Relaxed surfaces of Mg11S12Cu2 (P-3m1)

Miller indices refer to the conventional cell with roughly a = 3.7 Å, c = 37.1 Å. A slab's termination, or an adsorbate's site, needn't be the most stable one. Unless it was free, the lattice is the bulk crystal's, which may come from another functional.

A (1 0 -1 12) slab (10 Cu, 55 Mg and 60 S atoms), relaxed in r2SCAN with the first 31 atoms held:
125
Lattice="3.6668 0 0 0 53.1735 0 0 0 24.0569" pbc="T T F"
S 0 28.1 10.222
S 0 36.932 10.191
S 0 19.268 10.253
S 1.833 4.321 11.589
S 1.833 48.663 11.621
S 1.833 22.167 11.714
S 1.833 30.998 11.683
S 1.833 39.831 11.652
Cu 0 11.891 11.779
S 1.833 13.368 11.779
Mg 1.833 1.734 11.966
Mg 0 6.152 11.953
Mg 0 32.827 12.044
Mg 1.833 37.243 12.028
Mg 0 41.659 12.013
Mg 1.833 46.075 11.997
Mg 0 50.491 11.982
Mg 0 15.161 12.103
Mg 1.833 19.579 12.09
Mg 0 23.995 12.075
Mg 1.833 28.411 12.059
S 1.833 7.945 12.278
Cu 0 9.422 12.278
S 1.833 52.32 12.343
S 1.833 25.824 12.436
S 1.833 34.656 12.405
S 1.833 43.488 12.374
S 1.833 16.992 12.467
S 0 2.045 13.804
S 0 46.387 13.835
S 0 37.555 13.866
S 1.833 18.222 7.076
S 1.833 8.636 7.186
S 1.833 53.1 7.238
S 1.833 26.645 7.308
S 1.833 35.431 7.283
S 1.833 44.274 7.274
Mg 0 10.31 7.502
S 1.833 12.259 7.481
Mg 0 1.593 7.615
Cu 0 17.034 7.6
Mg 0 45.922 7.647
Mg 0 19.836 7.699
Mg 0 28.281 7.688
Mg 0 37.074 7.654
S 1.833 3.681 7.818
Mg 1.833 6.221 7.821
S 1.833 48.058 7.835
Mg 1.833 50.597 7.82
Mg 1.833 24.205 7.913
S 1.833 30.401 7.888
Mg 1.833 32.926 7.875
S 1.833 39.229 7.855
Mg 1.833 41.76 7.851
S 1.833 21.728 7.954
Cu 0 13.376 8.291
S 0 15.596 9.275
S 0 6.556 9.44
S 0 50.91 9.442
S 0 24.469 9.546
S 0 33.244 9.493
S 0 42.077 9.466
Mg 0 3.963 9.681
Mg 1.833 8.543 9.712
Cu 1.833 14.374 9.727
Mg 0 39.462 9.716
Mg 0 48.302 9.697
Mg 1.833 52.841 9.746
Cu 1.833 11.91 9.762
Mg 1.833 17.481 9.751
Mg 0 30.633 9.759
Mg 1.833 35.16 9.817
Mg 1.833 43.998 9.796
Mg 0 21.867 9.875
Mg 1.833 26.353 9.866
S 0 10.27 10.098
S 0 1.422 10.175
S 0 45.777 10.201
S 0 19.892 13.882
S 0 28.71 13.856
S 0 11.043 13.959
Mg 1.833 39.327 14.24
Mg 1.833 48.133 14.191
Mg 0 52.619 14.182
Mg 1.833 3.832 14.306
Cu 1.833 6.94 14.33
Cu 1.833 9.403 14.295
Mg 1.833 12.77 14.345
Mg 1.833 21.645 14.311
Mg 1.833 30.489 14.261
Mg 0 35.024 14.341
Mg 0 43.854 14.298
Mg 0 17.351 14.376
Mg 0 26.184 14.36
S 0 50.017 14.511
S 0 14.757 14.617
S 0 23.577 14.615
S 0 32.41 14.59
S 0 41.243 14.564
S 0 5.717 14.782
Cu 0 7.937 15.766
Mg 1.833 50.282 16.144
S 1.833 52.759 16.103
Mg 1.833 15.092 16.236
S 1.833 17.632 16.239
Mg 1.833 23.89 16.237
S 1.833 26.429 16.222
Mg 1.833 32.727 16.206
S 1.833 35.258 16.202
Mg 1.833 41.56 16.182
S 1.833 44.085 16.169
Mg 0 1.477 16.358
Mg 0 19.72 16.442
Mg 0 28.564 16.41
Mg 0 37.412 16.403
Mg 0 46.206 16.369
Cu 0 4.279 16.457
S 1.833 9.054 16.576
Mg 0 11.003 16.555
S 1.833 47.842 16.748
S 1.833 21.386 16.818
S 1.833 30.212 16.783
S 1.833 39.056 16.774
S 1.833 12.677 16.871
S 1.833 3.092 16.98

A (10-11) slab (8 Cu, 44 Mg and 48 S atoms), relaxed in r2SCAN with the first 44 atoms held:
100
Lattice="3.6668 0 0 1.8334 37.2209 0 0 0 28.2776" pbc="T T F"
Mg 3.667 24.178 11.51
S 1.833 13.127 11.626
Mg 3.667 27.235 11.771
S 3.667 3.864 11.895
Cu 1.833 17.164 11.971
Mg 3.667 30.293 12.033
S 1.833 19.548 12.176
Mg 3.667 33.35 12.295
S 3.667 9.979 12.419
Mg 3.667 36.408 12.557
S 1.833 25.616 12.695
Mg 1.833 2.245 12.819
S 3.667 16.047 12.938
Mg 1.833 5.302 13.08
Cu 3.667 18.432 13.142
S 1.833 31.731 13.219
Mg 1.833 8.36 13.342
S 3.667 22.468 13.488
Mg 1.833 11.418 13.604
S 3.667 0.626 13.742
Mg 1.833 14.479 13.866
S 3.667 28.583 14.012
S 3.667 6.741 14.266
Mg 1.833 20.846 14.411
S 3.667 34.699 14.535
Mg 1.833 23.907 14.674
S 3.667 12.856 14.79
Mg 1.833 26.964 14.935
S 1.833 3.593 15.059
Cu 3.667 16.893 15.135
Mg 1.833 30.022 15.197
S 3.667 19.278 15.34
Mg 1.833 33.08 15.459
S 1.833 9.708 15.582
Mg 1.833 36.137 15.721
S 3.667 25.345 15.859
Mg 3.667 1.974 15.983
S 1.833 15.776 16.102
Mg 3.667 5.032 16.244
Cu 1.833 18.161 16.306
S 3.667 31.46 16.383
Mg 3.667 8.089 16.506
S 1.833 22.197 16.652
Mg 3.667 11.147 16.768
S 3.667 22.948 7.218
S 3.667 29.094 7.779
Mg 1.833 21.419 8.056
S 3.667 35.213 8.298
Mg 1.833 24.225 8.394
S 1.833 4.122 8.745
Mg 1.833 27.607 8.696
S 3.667 19.726 8.781
Mg 1.833 30.39 8.928
Mg 1.833 33.746 9.218
S 1.833 10.3 9.285
Cu 3.667 17.489 9.283
S 3.667 25.867 9.416
Mg 1.833 36.522 9.453
Mg 3.667 2.652 9.672
S 1.833 16.187 9.672
Mg 3.667 5.434 9.906
Cu 1.833 18.983 9.982
S 3.667 31.997 9.952
Mg 3.667 8.782 10.196
S 1.833 0.899 10.45
S 1.833 22.708 10.407
Mg 3.667 11.554 10.476
Mg 3.667 14.868 10.804
S 1.833 7.035 10.937
S 1.833 28.836 10.96
Mg 3.667 21.081 11.15
S 1.833 34.955 11.483
S 1.833 0.369 16.795
Mg 3.667 14.243 17.127
S 1.833 6.488 17.317
S 1.833 28.29 17.341
Mg 3.667 20.457 17.474
Mg 3.667 23.77 17.801
S 1.833 34.425 17.828
S 1.833 12.617 17.871
Mg 3.667 26.542 18.082
S 3.667 3.328 18.326
Cu 1.833 16.342 18.296
Mg 3.667 29.891 18.371
S 1.833 19.138 18.606
Mg 3.667 32.673 18.606
Mg 3.667 36.023 18.825
S 3.667 9.457 18.862
Cu 3.667 17.835 18.995
S 1.833 25.025 18.992
Mg 1.833 1.578 19.06
Mg 1.833 4.935 19.349
S 3.667 15.599 19.497
S 1.833 31.202 19.533
Mg 1.833 7.718 19.582
Mg 1.833 11.1 19.884
S 3.667 0.111 19.98
Mg 1.833 13.906 20.222
S 3.667 6.23 20.498
S 3.667 12.377 21.059

A (10-10) slab (8 Cu, 44 Mg and 48 S atoms), relaxed in r2SCAN:
100
Lattice="3.6668 0 0 0 37.0852 0 0 0 25.9637" pbc="T T F"
S 0 16.579 6.914
S 0 23.439 7.108
S 0 29.431 7.25
S 0 4.603 7.269
S 0 10.7 7.261
S 0 35.558 7.257
Cu 0 18.668 7.477
Mg 1.833 21.983 8.013
Mg 1.833 15.412 8.08
Mg 1.833 3.211 8.307
Mg 1.833 5.991 8.311
Mg 1.833 9.327 8.313
Mg 1.833 12.104 8.298
Mg 1.833 24.742 8.272
Mg 1.833 28.047 8.288
Mg 1.833 30.821 8.299
Mg 1.833 34.166 8.294
Mg 1.833 36.947 8.299
S 0 20.335 8.851
S 0 13.787 9.121
S 0 1.536 9.169
S 0 7.662 9.187
Cu 0 17.076 9.2
S 0 26.366 9.163
S 0 32.489 9.161
Cu 1.833 18.975 9.466
S 1.833 16.877 10.445
S 1.833 23.219 10.351
S 1.833 4.605 10.469
S 1.833 10.743 10.47
S 1.833 29.409 10.453
S 1.833 35.552 10.456
Mg 0 21.627 11.292
Mg 0 0.005 11.401
Mg 0 3.067 11.409
Mg 0 6.149 11.41
Mg 0 9.215 11.421
Mg 0 12.296 11.398
Mg 0 24.758 11.364
Mg 0 27.849 11.394
Mg 0 30.943 11.394
Mg 0 34.009 11.397
Mg 0 15.369 11.524
S 1.833 20.241 12.343
S 1.833 1.535 12.413
S 1.833 7.686 12.424
S 1.833 13.828 12.434
S 1.833 26.304 12.387
S 1.833 32.476 12.402
Cu 1.833 17.925 12.456
Cu 0 19.16 13.507
S 0 23.257 13.53
S 0 29.399 13.539
S 0 4.609 13.561
S 0 10.781 13.577
S 0 16.844 13.621
S 0 35.55 13.551
Mg 1.833 21.716 14.44
Mg 1.833 27.871 14.542
Mg 1.833 3.076 14.567
Mg 1.833 6.142 14.569
Mg 1.833 9.236 14.57
Mg 1.833 12.327 14.6
Mg 1.833 24.789 14.566
Mg 1.833 30.936 14.554
Mg 1.833 34.018 14.555
Mg 1.833 37.08 14.563
Mg 1.833 15.458 14.672
S 0 1.533 15.507
S 0 7.676 15.511
S 0 20.208 15.519
S 0 26.342 15.494
S 0 32.481 15.494
S 0 13.866 15.612
Cu 0 18.11 16.498
S 1.833 4.597 16.803
S 1.833 10.719 16.801
Cu 1.833 20.01 16.763
S 1.833 23.298 16.843
S 1.833 29.423 16.777
S 1.833 35.55 16.794
S 1.833 16.751 17.113
Mg 0 0.138 17.664
Mg 0 2.919 17.669
Mg 0 6.265 17.665
Mg 0 9.038 17.676
Mg 0 12.343 17.692
Mg 0 24.982 17.666
Mg 0 27.758 17.65
Mg 0 31.094 17.653
Mg 0 33.874 17.656
Mg 0 21.673 17.883
Mg 0 15.103 17.951
Cu 1.833 18.417 18.487
S 1.833 1.528 18.707
S 1.833 7.654 18.714
S 1.833 26.386 18.703
S 1.833 32.483 18.695
S 1.833 13.646 18.856
S 1.833 20.507 19.05
